Relaxed surfaces of Ca3SrNi13 (R3m)

Miller indices refer to the conventional cell with roughly a = 4.9 Å, c = 37.0 Å. A slab's termination, or an adsorbate's site, needn't be the most stable one. Unless it was free, the lattice is the bulk crystal's, which may come from another functional.

A (0001) slab (6 Ca, 26 Ni and 2 Sr atoms), relaxed in r2SCAN with the first 20 atoms held:
34
Lattice="4.9273 0 0 -2.4636 4.2672 0 0 0 38.4105" pbc="T T F"
Ni 1.232 0.711 13.125
Ni 3.696 0.711 13.125
Ni 2.464 2.845 13.125
Ca 0 2.845 14.968
Ni 0 0 15.078
Ni 2.464 1.422 15.077
Ni 1.237 0.714 16.977
Ni 3.69 0.714 16.977
Ni 2.464 2.838 16.977
Ca 0 2.845 18.464
Ca 2.464 1.422 19.947
Ni 0 1.428 21.446
Ni -1.227 3.553 21.446
Ni 1.227 3.553 21.446
Ni 0 0 23.371
Ni 0 2.845 23.371
Sr 2.464 1.422 23.496
Ni 0 1.423 25.371
Ni -1.232 3.556 25.371
Ni 1.232 3.556 25.371
Ca 0 2.845 7.657
Ni 1.232 0.711 9.2
Ni 3.696 0.711 9.2
Ni 2.464 2.845 9.2
Ni 0 0 11.127
Ni 2.464 1.422 11.125
Sr 0 2.845 11.239
Ca 2.464 1.422 27.232
Ni 0 0 27.321
Ni 0 2.845 27.323
Ni 0 1.422 29.22
Ni -1.232 3.556 29.22
Ni 1.232 3.556 29.22
Ca 2.464 1.422 30.752

A (01-12) slab (18 Ca, 78 Ni and 6 Sr atoms), relaxed in r2SCAN with the first 38 atoms held:
102
Lattice="4.9273 0 0 0 25.1455 0 0 0 27.409" pbc="T T F"
Ca 2.464 2.781 11.396
Ca 2.464 15.354 11.396
Ni 0 4.736 11.857
Ni 0 11.288 11.912
Ni 0 17.309 11.857
Ni 0 23.86 11.912
Ca 2.464 6.186 12.187
Ni 1.237 9.251 12.172
Ni 3.69 9.251 12.172
Ca 2.464 18.759 12.187
Ni 1.237 21.823 12.172
Ni 3.69 21.823 12.172
Ni 0 2.565 12.806
Ni 0 15.138 12.806
Ni 1.232 0.503 13.057
Ni 3.695 0.503 13.057
Ni 1.232 13.075 13.057
Ni 3.695 13.075 13.057
Ni 2.464 10.966 13.297
Ni 2.464 23.539 13.297
Ni 1.226 4.255 13.926
Ni 3.701 4.255 13.926
Ca 0 7.309 13.908
Ni 1.226 16.828 13.926
Ni 3.701 16.828 13.926
Ca 0 19.881 13.908
Ni 2.464 2.244 14.192
Ni 2.464 8.77 14.241
Ni 2.464 14.817 14.192
Ni 2.464 21.343 14.241
Sr 0 10.766 14.711
Sr 0 23.339 14.711
Ni 2.464 0.02 15.135
Ni 2.464 12.593 15.135
Ca 0 1.816 15.552
Ca 0 14.388 15.552
Ni 2.464 3.771 16.013
Ni 2.464 16.343 16.013
Ca 0 7.266 7.576
Ca 0 19.838 7.576
Ni 2.464 12.216 7.85
Ni 2.464 24.788 7.85
Ni 2.464 5.767 7.963
Ni 2.464 18.34 7.963
Ni 1.229 10.12 8.057
Ni 3.698 10.12 8.057
Ni 1.229 22.693 8.057
Ni 3.698 22.693 8.057
Ni 0 12.041 8.712
Ni 0 24.614 8.712
Ni 2.464 3.589 8.823
Ni 2.464 16.161 8.823
Ni 1.259 1.483 8.89
Ni 3.669 1.483 8.89
Ni 1.259 14.055 8.89
Ni 3.669 14.055 8.89
Ca 2.464 8.195 9.75
Ca 2.464 20.767 9.75
Ni 0 3.273 9.764
Ni 1.191 5.32 9.819
Ni 3.736 5.32 9.819
Ni 0 15.846 9.764
Ni 1.191 17.892 9.819
Ni 3.736 17.892 9.819
Ni 0 9.823 10.069
Ni 0 22.396 10.069
Sr 2.464 11.719 10.524
Sr 2.464 24.292 10.524
Ni 0 1.017 10.914
Ni 0 13.59 10.914
Ni 2.464 10.277 16.189
Ni 2.464 22.849 16.189
Ca 0 5.323 16.353
Ni 1.264 8.245 16.386
Ni 3.663 8.245 16.386
Ca 0 17.896 16.353
Ni 1.264 20.817 16.386
Ni 3.663 20.817 16.386
Ni 2.464 1.58 16.963
Ni 2.464 14.153 16.963
Ni 1.26 12.08 17.228
Ni 3.667 12.08 17.228
Ni 1.26 24.653 17.228
Ni 3.667 24.653 17.228
Ni 0 9.976 17.473
Ni 0 22.549 17.473
Ni 1.222 3.299 17.985
Ni 3.706 3.299 17.985
Ni 1.222 15.872 17.985
Ni 3.706 15.872 17.985
Ni 0 1.3 18.253
Ni 0 7.703 18.251
Ni 0 13.873 18.253
Ni 0 20.276 18.251
Ca 2.464 5.959 18.6
Ca 2.464 18.532 18.6
Sr 2.464 9.71 19.169
Ni 0 11.724 19.155
Sr 2.464 22.283 19.169
Ni 0 24.297 19.155
Ca 2.464 1.056 19.66
Ca 2.464 13.629 19.66

A (02-21) slab (18 Ca, 78 Ni and 6 Sr atoms), relaxed in r2SCAN with the first 36 atoms held:
102
Lattice="4.9273 0 0 -2.4636 24.5346 0 0 0 27.6992" pbc="T T F"
Ni 2.464 13.949 11.479
Ni 2.464 22.228 11.96
Ni 0 1.64 12.189
Ca 0 6.501 12.471
Ni 2.464 7.998 12.553
Ni -1.227 20.264 12.561
Ni 1.227 20.264 12.561
Sr 0 10.044 12.677
Ni 2.464 11.917 12.786
Ni -1.232 24.184 12.786
Ni 1.232 24.184 12.786
Ca 0 13.757 12.893
Ni 1.226 3.495 13.006
Ni 3.701 3.495 13.006
Ni 2.464 15.762 13.016
Ca 0 17.247 13.095
Ni 0 22.146 13.38
Ni 2.464 1.558 13.609
Ni 2.464 9.837 14.09
Ni 2.464 13.783 14.319
Ca 2.464 18.645 14.601
Ni 1.227 7.873 14.691
Ni 3.701 7.873 14.691
Ni 0 20.141 14.683
Sr 2.464 22.188 14.807
Ni 1.232 11.793 14.916
Ni 3.696 11.793 14.916
Ni 0 24.06 14.916
Ca 0 1.366 15.023
Ni 2.464 3.371 15.146
Ni -1.237 15.639 15.136
Ni 1.237 15.639 15.136
Ca 0 4.856 15.225
Ni 0 9.755 15.51
Ni 0 13.701 15.739
Ni 0 21.981 16.22
Ni 0 22.487 7.787
Ca 2.464 6.439 8.005
Sr 2.464 10.224 8.089
Ni 2.464 1.957 8.203
Ca 2.464 17.74 8.235
Ni -1.219 20.464 8.376
Ni 1.219 20.464 8.376
Ni 0 8.165 8.463
Ni -1.213 24.448 8.519
Ni 1.213 24.448 8.519
Ca 2.464 14.081 8.649
Ni 0 12.201 8.679
Ni 2.464 22.442 8.687
Ni 1.237 3.826 8.881
Ni 3.69 3.826 8.881
Ni 0 16.098 8.917
Ni 0 1.823 9.094
Ni 0 10.104 9.797
Ni 0 14.064 10.118
Ni 1.261 8.099 10.397
Ni 3.666 8.099 10.397
Ca 0 18.798 10.352
Ni 2.464 20.461 10.4
Sr 0 22.419 10.521
Ni 1.259 12.034 10.643
Ni 3.669 12.034 10.643
Ni 2.464 24.318 10.598
Ca 2.464 1.626 10.803
Ni 0 3.592 10.901
Ni -1.267 15.924 10.861
Ni 1.267 15.924 10.861
Ca 2.464 5.144 11.033
Ni 2.464 9.995 11.118
Ni 2.464 1.401 16.471
Ca 2.464 6.236 16.686
Ni 0 7.792 16.838
Ni -1.197 20.013 16.861
Ni 1.197 20.013 16.861
Sr 2.464 9.784 16.959
Ni -1.203 23.918 17.048
Ni 1.203 23.918 17.048
Ni 0 11.668 17.099
Ca 2.464 13.538 17.12
Ni 1.264 3.286 17.275
Ni 3.663 3.286 17.275
Ni 0 15.469 17.258
Ca 2.464 17.121 17.326
Ni 2.464 21.883 17.658
Ni 0 1.31 17.814
Ni 0 9.562 18.798
Ni 0 13.508 18.838
Ni 2.464 19.784 18.794
Ni 1.246 7.571 18.881
Ni 3.681 7.571 18.881
Ni 2.464 23.845 19.018
Ni 0 3.166 19.216
Ni 1.244 11.514 19.188
Ni 3.683 11.514 19.188
Ca 2.464 1.228 19.294
Ni -1.246 15.46 19.258
Ni 1.246 15.46 19.258
Sr 0 21.884 19.327
Ca 0 18.14 19.453
Ca 2.464 4.895 19.694
Ni 2.464 9.453 19.659
Ni 2.464 13.465 19.759

A (02-21) slab (18 Ca, 78 Ni and 6 Sr atoms, net moment 0.6 μB), relaxed in r2SCAN with the first 45 atoms held:
102
Lattice="4.9273 0 0 -2.4636 24.5346 0 0 0 29.1119" pbc="T T F"
Sr 0 10.044 11.96
Ni 2.464 11.917 12.068
Ni -1.232 24.184 12.069
Ni 1.232 24.184 12.069
Ca 0 13.757 12.176
Ni 1.226 3.495 12.289
Ni 3.701 3.495 12.289
Ni 2.464 15.762 12.298
Ca 0 17.247 12.378
Ni 0 22.146 12.663
Ni 2.464 1.558 12.892
Ni 2.464 9.837 13.373
Ni 2.464 13.783 13.602
Ca 2.464 18.645 13.884
Ni 1.227 7.873 13.974
Ni 3.701 7.873 13.974
Ni 0 20.141 13.965
Sr 2.464 22.188 14.09
Ni 1.232 11.793 14.199
Ni 3.696 11.793 14.199
Ni 0 24.06 14.198
Ca 0 1.366 14.306
Ni 2.464 3.371 14.428
Ni -1.237 15.639 14.419
Ni 1.237 15.639 14.419
Ca 0 4.856 14.508
Ni 0 9.755 14.793
Ni 0 13.701 15.022
Ni 0 21.981 15.503
Ni 2.464 1.392 15.732
Ca 2.464 6.254 16.014
Ni 0 7.75 16.095
Ni -1.237 20.017 16.104
Ni 1.237 20.017 16.104
Sr 2.464 9.797 16.22
Ni 0 11.669 16.328
Ni -1.232 23.936 16.329
Ni 1.232 23.936 16.329
Ca 2.464 13.51 16.436
Ni 1.237 3.248 16.549
Ni 3.69 3.248 16.549
Ni 0 15.514 16.558
Ca 2.464 16.999 16.638
Ni 2.464 21.898 16.923
Ni 0 1.31 17.152
Sr 2.464 10.01 7.512
Ca 2.464 17.516 7.779
Ca 2.464 13.957 7.897
Ni 0 12.112 7.959
Ni 0 16.093 8.202
Ni 0 10.084 9.155
Ni 0 14.036 9.394
Sr 0 22.377 9.532
Ca 2.464 5.364 9.669
Ca 0 18.759 9.669
Ni 1.22 8.12 9.772
Ni 3.708 8.12 9.772
Ni 1.261 12.03 9.919
Ni 3.666 12.03 9.919
Ni 2.464 20.246 9.859
Ca 2.464 1.694 10.058
Ni -1.263 15.909 10.143
Ni 1.263 15.909 10.143
Ni 2.464 24.331 10.081
Ni 0 3.709 10.321
Ni 2.464 10.011 10.422
Ni 2.464 13.949 10.737
Ni 2.464 22.244 11.202
Ni 0 1.652 11.51
Ca 0 6.407 11.756
Ni 2.464 8.016 11.824
Ni -1.213 20.29 11.845
Ni 1.213 20.29 11.845
Ni 0 9.552 18.039
Ni 0 13.464 18.098
Ni 1.197 7.537 18.223
Ni 3.731 7.537 18.223
Ni 2.464 19.957 18.291
Ni 1.25 11.485 18.443
Ni 3.677 11.485 18.443
Sr 0 21.941 18.394
Ca 2.464 1.207 18.529
Ni 2.464 23.862 18.503
Ni -1.239 15.398 18.566
Ni 1.239 15.398 18.566
Ca 0 18.183 18.616
Ni 0 3.128 18.654
Ca 2.464 4.763 18.73
Ni 2.464 9.418 18.974
Ni 2.464 13.42 19.068
Ni 2.464 7.413 20.138
Ni 0 1.298 20.239
Ni 2.464 21.938 20.201
Ni -1.232 20.003 20.378
Ni 1.232 20.003 20.378
Ni -1.2 23.87 20.574
Ni 1.2 23.87 20.574
Ni 1.22 3.254 20.693
Ni 3.707 3.254 20.693
Ca 0 6.082 20.76
Ni 2.464 1.291 21.176
Ni 0 21.904 21.188

A (10-11) slab (18 Ca, 78 Ni and 6 Sr atoms), relaxed in r2SCAN with the first 38 atoms held:
102
Lattice="4.9273 0 0 0 24.658 0 0 0 27.8995" pbc="T T F"
Ni 0 0.512 11.722
Ni 2.464 12.841 11.722
Sr 0 10.979 11.939
Sr 2.464 23.308 11.939
Ni 2.464 8.941 12.169
Ni 0 21.27 12.169
Ca 0 7.453 12.348
Ca 2.464 19.782 12.348
Ni 0 2.616 12.91
Ni 2.464 14.945 12.91
Ni 1.226 4.585 13.394
Ni 3.701 4.585 13.394
Ni 2.464 11.018 13.366
Ni 1.237 16.914 13.394
Ni 3.69 16.914 13.394
Ni 0 23.347 13.366
Ni 1.232 0.759 13.842
Ni 3.695 0.759 13.842
Ni 1.232 13.088 13.842
Ni 3.696 13.088 13.842
Ni 2.464 2.781 14.323
Ni 1.227 9.188 14.297
Ni 3.701 9.188 14.297
Ni 0 15.11 14.323
Ni 1.237 21.517 14.297
Ni 3.69 21.517 14.297
Ni 0 11.183 14.779
Ni 2.464 23.512 14.779
Ca 0 6.308 15.345
Ca 2.464 18.637 15.345
Ni 2.464 4.832 15.523
Ni 0 17.161 15.523
Ca 0 2.836 15.748
Ca 2.464 15.165 15.748
Ni 2.464 1.005 15.961
Ni 0 13.334 15.961
Sr 2.464 11.471 16.177
Sr 0 23.8 16.177
Sr 2.464 10.619 7.509
Sr 0 22.948 7.509
Ca 2.464 6.717 7.965
Ca 0 19.046 7.965
Ni 0 8.499 8.073
Ni 2.464 20.828 8.073
Ni 2.464 2.162 8.925
Ni 0 14.491 8.925
Ni 1.247 4.158 9.25
Ni 3.68 4.158 9.25
Ni 0 10.52 9.192
Ni 1.216 16.487 9.25
Ni 3.711 16.487 9.25
Ni 2.464 22.849 9.192
Ni 1.252 0.228 9.635
Ni 3.676 0.228 9.635
Ni 1.212 12.557 9.635
Ni 3.715 12.557 9.635
Ni 0 2.229 9.826
Ni 2.464 14.558 9.826
Ni 1.267 8.65 10.016
Ni 3.661 8.65 10.016
Ni 1.197 20.979 10.016
Ni 3.73 20.979 10.016
Ni 2.464 10.648 10.425
Ni 0 22.977 10.425
Ca 2.464 5.85 11.142
Ca 0 18.179 11.142
Ni 0 4.29 11.283
Ni 2.464 16.619 11.283
Ca 2.464 2.37 11.543
Ca 0 14.699 11.543
Ni 0 9.5 16.439
Ni 2.464 21.829 16.439
Ca 2.464 7.945 16.564
Ca 0 20.274 16.564
Ni 2.464 3.13 17.158
Ni 0 15.459 17.158
Ni 1.266 5.115 17.646
Ni 3.661 5.115 17.646
Ni 1.197 17.444 17.646
Ni 3.73 17.444 17.646
Ni 0 11.57 17.976
Ni 2.464 23.899 17.976
Ni 1.256 1.276 18.074
Ni 3.671 1.276 18.074
Ni 1.207 13.605 18.074
Ni 3.72 13.605 18.074
Ni 0 3.29 18.536
Ni 1.255 9.655 18.492
Ni 3.672 9.655 18.492
Ni 2.464 15.619 18.536
Ni 1.208 21.984 18.492
Ni 3.719 21.984 18.492
Ni 2.464 11.679 18.936
Ni 0 24.008 18.936
Ni 0 5.35 19.58
Ni 2.464 17.679 19.58
Ca 2.464 7.095 19.738
Ca 0 19.424 19.738
Ni 0 1.423 19.996
Ca 2.464 3.329 19.976
Ni 2.464 13.752 19.996
Ca 0 15.658 19.976

A (02-27) slab (18 Ca, 78 Ni and 6 Sr atoms, net moment 0.1 μB), relaxed in r2SCAN with the first 46 atoms held:
102
Lattice="4.9273 0 0 2.4636 26.4398 0 0 0 29.413" pbc="T T F"
Ca 2.464 5.803 12.293
Ni 4.927 9.511 12.265
Ni 1.232 11.632 12.359
Ni 3.696 11.632 12.359
Ni 2.464 13.708 12.436
Ca 4.927 17.381 12.393
Ni 2.464 24.852 12.359
Ni 4.927 7.194 12.852
Ni 3.701 20.41 12.86
Ni 6.154 20.41 12.86
Ni 2.464 22.463 12.924
Ca 2.464 0.12 13.054
Sr 2.464 9.091 13.63
Ni 4.927 1.978 13.816
Ni 4.927 13.173 13.754
Ni 3.69 15.201 13.807
Ni 6.165 15.201 13.807
Ni 4.927 21.927 14.241
Ni 4.927 10.828 14.336
Ca 2.464 18.219 14.269
Ni 3.696 24.048 14.336
Ni 6.159 24.048 14.336
Ca 2.464 3.358 14.37
Ni 2.464 26.125 14.412
Ni 1.237 6.387 14.837
Ni 3.69 6.387 14.837
Ni 4.927 19.61 14.828
Ni 4.927 8.439 14.9
Ca 2.464 12.536 15.03
Sr 2.464 21.508 15.606
Ni 4.927 25.59 15.73
Ni 1.226 1.178 15.783
Ni 3.701 1.178 15.783
Ni 4.927 14.394 15.792
Ca 4.927 4.196 16.246
Ni 2.464 7.904 16.218
Ni 1.232 10.025 16.312
Ni 3.695 10.025 16.312
Ca 2.464 15.774 16.346
Ni 4.927 23.245 16.312
Ni 4.927 12.102 16.389
Ni 2.464 5.587 16.805
Ni 3.69 18.803 16.813
Ni 6.164 18.803 16.813
Ni 4.927 20.856 16.877
Ca 2.464 24.953 17.007
Sr 2.466 24.73 7.458
Ni 2.463 0.058 8.561
Ni 3.698 22.169 8.971
Ni 6.157 22.166 8.969
Ni 4.932 24.186 9.011
Ca 4.923 1.856 9.128
Sr 4.927 10.49 9.45
Ca 4.927 5.437 9.984
Ni 2.463 3.688 10.059
Ca 4.927 19.919 10.093
Ni 2.46 23.7 10.205
Ni 3.671 25.744 10.387
Ni 6.183 25.747 10.389
Ni 2.457 1.374 10.531
Ni 2.463 12.332 10.494
Ni 1.238 8.001 10.946
Ni 3.689 8.001 10.946
Ni 2.463 21.316 10.868
Ni 2.464 10.041 10.989
Ca 4.927 14.109 11.035
Sr 4.926 23.136 11.648
Ni 4.93 0.822 11.776
Ni 1.192 2.888 11.836
Ni 3.732 2.884 11.835
Ni 2.464 15.991 11.969
Sr 4.926 7.416 17.589
Ni 2.464 0.3 17.746
Ni 2.468 11.555 17.653
Ni 3.716 13.601 17.82
Ni 6.141 13.599 17.819
Ni 2.464 20.311 18.149
Ni 3.69 22.403 18.235
Ni 6.165 22.403 18.234
Ca 4.928 1.811 18.324
Ni 2.459 9.145 18.324
Ca 4.927 16.753 18.301
Ni 2.464 18.031 18.617
Ni 4.928 24.401 18.603
Ni 1.273 4.605 18.735
Ni 3.661 4.613 18.742
Ca 4.933 10.886 18.963
Ni 2.455 6.576 19.19
Ni 2.463 24.046 19.462
Ni 2.465 12.632 19.714
Ni 3.695 26.102 19.666
Ni 6.161 26.102 19.666
Ni 4.94 6.12 20.068
Ni 3.729 8.232 20.217
Ni 1.212 8.258 20.232
Ni 4.932 3.839 20.498
Ca 4.929 14.074 20.479
Ca 2.467 2.345 20.643
Ni 2.504 10.201 20.553
Ni 4.878 9.879 21.454
Ni 1.21 11.854 21.566
Ni 3.67 11.902 21.613

A (20-25) slab (18 Ca, 78 Ni and 6 Sr atoms, net moment 0.7 μB), relaxed in r2SCAN with the first 36 atoms held:
102
Lattice="4.9273 0 0 -2.4636 25.505 0 0 0 27.7159" pbc="T T F"
Ca 2.464 16.327 11.82
Ca 0 21.505 11.798
Ni 2.464 25.19 12.209
Ni 1.232 1.804 12.334
Ni 3.695 1.804 12.334
Ni 0 14.557 12.334
Ni 2.464 3.878 12.473
Ca 0 7.527 12.894
Sr 2.464 12.756 12.857
Ni 0 16.829 13.156
Ni 2.464 6.1 13.315
Ni -1.226 18.85 13.306
Ni 1.226 18.85 13.306
Ni 0 10.785 13.423
Ni -1.227 23.54 13.432
Ni 1.227 23.54 13.432
Ni 2.464 0.082 13.575
Ca 2.464 9.347 13.847
Ca 0 4.17 13.869
Ni 0 13.032 14.258
Ni 2.464 2.399 14.383
Ni -1.232 15.152 14.383
Ni 1.232 15.152 14.383
Ni 2.464 17.226 14.522
Sr 0 0.598 14.906
Ca 0 20.874 14.943
Ni 2.464 4.671 15.205
Ni 1.237 6.693 15.355
Ni 3.69 6.693 15.355
Ni 2.464 19.448 15.364
Ni 1.237 11.382 15.481
Ni 3.69 11.382 15.481
Ni 0 24.133 15.472
Ni 2.464 13.429 15.624
Ca 0 17.517 15.918
Ca 2.464 22.695 15.896
Ca 2.464 20.371 7.778
Ni 0 24.03 8.161
Ni 1.224 0.662 8.265
Ni 3.703 0.662 8.265
Ca 2.464 5.905 8.364
Ni 2.464 13.565 8.423
Ni 0 2.74 8.537
Sr 0 11.57 8.453
Ni 2.464 24.285 8.997
Ni 2.464 15.758 9.221
Ni 0 4.942 9.306
Ni -1.248 17.806 9.265
Ni 1.248 17.806 9.265
Ni -1.214 22.33 9.349
Ni 1.214 22.33 9.349
Ni 2.464 9.561 9.473
Ca 0 8.016 9.729
Ca 2.464 2.842 9.824
Ni 2.464 11.856 10.107
Ni 0 16.01 10.188
Ni 0 1.129 10.274
Ni -1.203 13.965 10.295
Ni 1.203 13.965 10.295
Sr 0 24.871 10.778
Ca 2.464 19.722 10.928
Ni 0 3.464 11.106
Ni 1.258 5.507 11.216
Ni 3.669 5.507 11.216
Ni 1.213 10.203 11.348
Ni 3.714 10.203 11.348
Ni 0 18.222 11.274
Ni 2.464 23.003 11.294
Ni 0 12.211 11.408
Ni 2.464 0.916 16.423
Ni 1.257 2.978 16.459
Ni 3.67 2.978 16.459
Ni 0 5.041 16.548
Ni 2.464 15.741 16.474
Ca 2.464 8.837 16.924
Sr 0 13.887 17.018
Ni 0 7.291 17.319
Ni 2.464 18.086 17.261
Ni -1.271 20.137 17.406
Ni 1.271 20.137 17.406
Ni -1.211 24.732 17.537
Ni 1.211 24.732 17.537
Ni 2.464 12.019 17.573
Ni 0 1.273 17.66
Ca 2.464 5.399 17.956
Ni 0 3.571 18.37
Ni -1.204 16.441 18.434
Ni 1.204 16.441 18.434
Ni 0 18.47 18.508
Ca 0 10.409 18.567
Ni 2.464 14.502 18.73
Ni 0 5.78 19.078
Ca 2.464 22.355 19.217
Ni 1.252 7.757 19.258
Ni 3.675 7.757 19.258
Ni 0 20.603 19.307
Sr 2.464 1.745 19.35
Ni 2.464 25.238 19.392
Ni 1.234 12.735 19.537
Ni 3.693 12.735 19.537
Ni 0 14.786 19.655
Ca 2.464 18.657 19.962
